Relaxed structures: Pm-3m Sr3BiN(110) on I-42d CuGaS2(110)

2 cells of Sr3BiN(110) on 2 of CuGaS2(110), with [1-10] along [1-10]; the film is strained by +1.8% and +0.4% in the plane and −0.4% along its normal. The learned potential PET-MAD placed the film on the substrate, for up to three pairs of terminations. DFT then relaxed up to 6 Å on each side of the interface, with the rest of the substrate held and the rest of the film rigid, and the same atoms of each slab alone.

The interface (12 Bi, 24 Cu, 24 Ga, 12 N, 48 S and 36 Sr atoms), relaxed in r2SCAN+rVV10:
156
Lattice="4.3727 6.0972 0 -8.5019 6.0972 0 0 0 57.6" pbc="T T F"
S -3.189 2.337 6.969
S -5.254 8.434 6.969
S -7.486 5.406 7.294
S -1.048 5.406 7.294
Cu -1.369 3.237 7.823
Ga -5.573 6.471 7.814
Ga 0.864 6.471 7.814
Cu -3.434 9.334 7.823
Cu -6.149 8.968 8.991
Cu 0.289 8.968 8.991
S 0.088 2.283 9.202
S -4.242 5.25 9.169
S 2.195 5.25 9.169
Ga -2.126 6.092 9.166
Ga 4.312 6.092 9.166
S -1.976 8.38 9.202
S -3.174 2.287 11.035
Ga -1.013 3.061 11.045
Cu -5.294 6.093 11.031
Cu 1.143 6.093 11.031
S -5.239 8.384 11.035
Ga -3.078 9.158 11.045
S -7.455 5.346 11.053
S -1.018 5.346 11.053
Cu 0 0 12.921
S 0.029 2.285 12.923
Ga -4.251 3.049 12.921
Ga 2.186 3.049 12.921
S -4.22 5.337 12.92
S 2.218 5.337 12.92
Cu -2.065 6.097 12.921
S -2.035 8.382 12.923
S -3.187 2.288 14.799
Cu -1.032 3.049 14.797
S -1.003 5.334 14.796
Ga -5.283 6.097 14.797
Ga 1.154 6.097 14.797
S -5.252 8.385 14.799
Cu -3.097 9.146 14.797
S -3.067 11.431 14.796
Ga 0 0 16.673
S 0.031 2.288 16.671
Cu -4.251 3.049 16.673
Cu 2.186 3.049 16.673
S -4.221 5.334 16.675
S 2.216 5.334 16.675
Ga -2.065 6.097 16.673
S -2.033 8.385 16.671
Ga -1.032 3.049 18.549
Cu -5.283 6.097 18.549
Cu 1.154 6.097 18.549
S -5.254 8.382 18.547
S 1.183 8.382 18.547
Ga -3.097 9.146 18.549
S -7.438 5.337 18.551
S -1.001 5.337 18.551
Cu 0 0 20.425
S 0.029 2.285 20.426
Ga -4.251 3.049 20.425
Ga 2.186 3.049 20.425
S -4.22 5.337 20.423
S 2.218 5.337 20.423
Cu -2.065 6.097 20.425
S -2.035 8.382 20.426
S -3.187 2.288 22.302
Cu -1.032 3.049 22.3
S -1.003 5.334 22.299
Ga -5.283 6.097 22.3
Ga 1.154 6.097 22.3
S -5.252 8.385 22.302
Cu -3.097 9.146 22.3
S -3.067 11.431 22.299
S 0.087 2.31 24.139
Ga -2.09 6.141 24.121
S -2.017 8.406 24.113
Cu -4.25 3.075 24.205
S 2.25 5.304 24.163
S -4.228 5.355 24.2
Ga -8.482 6.118 24.165
Cu -6.214 9.095 24.331
Ga -1.169 3.073 25.863
S -7.346 5.317 26.006
S -0.996 5.362 26.003
Cu 1.228 6.13 26.018
Ga -3.172 9.082 25.959
S 1.111 8.393 26.12
Cu -5.142 6.128 26.207
S -5.292 8.416 26.305
Cu 3.914 6.15 27.224
Cu -2.719 6.395 27.155
S -1.943 8.465 27.779
S -0.382 2.218 27.855
S 2.009 5.382 28.034
S -4.242 5.178 28.127
Ga -3.694 2.993 28.405
Ga 1.261 3.375 28.774
Sr -0.664 6.323 29.259
Sr -4.168 9.648 29.258
N 0.709 8.28 30.077
Sr 3.148 6.954 30.476
Sr -5.483 4.337 30.636
N -3.433 11.367 30.907
Bi 0.914 3.916 31.338
Bi -3.298 7.081 31.372
Sr -6.562 7.023 32.657
Sr -2.274 4.127 32.761
Sr -0.204 7.13 32.811
Sr -4.287 10.078 32.841
Bi -1.321 0.955 34.545
N -1.158 5.487 34.515
Bi -5.466 3.984 34.614
Sr 0.944 3.943 34.708
Sr -3.399 7.024 34.69
N -5.493 8.528 34.678
Sr -2.307 3.96 36.436
Sr -6.558 7.009 36.436
Sr -0.12 7.009 36.436
Sr -4.371 10.057 36.436
Bi 0.912 3.96 38.27
Bi -3.339 7.009 38.27
Sr 3.098 7.009 38.27
N 0.973 8.533 38.27
Sr -1.153 10.057 38.27
N -3.278 11.582 38.27
Sr -2.307 3.96 40.105
Sr -6.558 7.009 40.105
Sr -0.12 7.009 40.105
Sr -4.371 10.057 40.105
Sr 0.912 3.96 41.939
N -1.214 5.484 41.939
Sr -3.339 7.009 41.939
Bi 3.098 7.009 41.939
N -5.464 8.533 41.939
Bi -1.153 10.057 41.939
Sr -2.307 3.96 43.773
Sr -6.558 7.009 43.773
Sr -0.12 7.009 43.773
Sr -4.371 10.057 43.773
Bi 0.912 3.96 45.607
Bi -3.339 7.009 45.607
Sr 3.098 7.009 45.607
N 0.973 8.533 45.607
Sr -1.153 10.057 45.607
N -3.278 11.582 45.607
Sr -2.237 4.058 47.265
Sr -6.488 7.107 47.265
Sr -0.034 7.127 47.647
Sr -4.285 10.176 47.647
Bi -1.206 1.008 49.16
Bi -5.457 4.056 49.16
Sr 1.025 4.117 49.288
N -1.345 5.304 49.256
Sr -3.226 7.166 49.288
N -5.596 8.352 49.256
Sr -2.427 3.794 50.674
Sr -6.678 6.842 50.674

The strained slab of Pm-3m Sr3BiN(110) alone (12 Bi, 12 N and 36 Sr atoms), relaxed in r2SCAN+rVV10:
60
Lattice="4.3727 6.0972 0 -8.5019 6.0972 0 0 0 34.56" pbc="T T F"
Sr -0.28 6.858 6.719
Sr -4.529 9.909 6.719
Sr -1.182 1.113 8.125
Sr -5.429 4.161 8.125
N 0.822 8.393 8.136
N -3.428 11.443 8.137
Bi 0.991 4.14 8.221
Bi -3.261 7.189 8.222
Sr -2.219 4.151 9.747
Sr -6.472 7.198 9.743
Sr -0.049 7.178 10.13
Sr -4.299 10.226 10.13
Bi -1.244 1.022 11.774
Sr 0.879 3.98 11.788
Bi -5.495 4.07 11.774
N -1.234 5.524 11.769
Sr -3.374 7.029 11.788
N -5.485 8.573 11.769
Sr -2.325 4 13.599
Sr -6.576 7.049 13.599
Sr -0.139 7.049 13.599
Sr -4.39 10.098 13.599
Sr -1.293 0.952 15.433
N -3.418 2.476 15.433
Sr -5.544 4 15.433
Bi 0.893 4 15.433
N -7.669 5.525 15.433
Bi -3.357 7.049 15.433
Sr -2.325 4 17.267
Sr -6.576 7.049 17.267
Sr -0.139 7.049 17.267
Sr -4.39 10.098 17.267
Bi -1.293 0.952 19.101
Bi -5.544 4 19.101
Sr 0.893 4 19.101
N -1.232 5.525 19.101
Sr -3.357 7.049 19.101
N -5.483 8.573 19.101
Sr -2.325 4 20.935
Sr -6.576 7.049 20.935
Sr -0.139 7.049 20.935
Sr -4.39 10.098 20.935
Sr -1.293 0.952 22.769
N -3.418 2.476 22.769
Sr -5.544 4 22.769
Bi 0.893 4 22.769
N -7.669 5.525 22.769
Bi -3.357 7.049 22.769
Sr -2.256 4.098 24.427
Sr -6.507 7.147 24.427
Sr -0.052 7.168 24.81
Sr -4.303 10.216 24.81
Bi -1.225 1.048 26.322
Bi -5.476 4.097 26.322
N -1.364 5.344 26.419
N -5.615 8.393 26.419
Sr 1.007 4.157 26.451
Sr -3.244 7.206 26.451
Sr -2.445 3.834 27.836
Sr -6.696 6.883 27.836
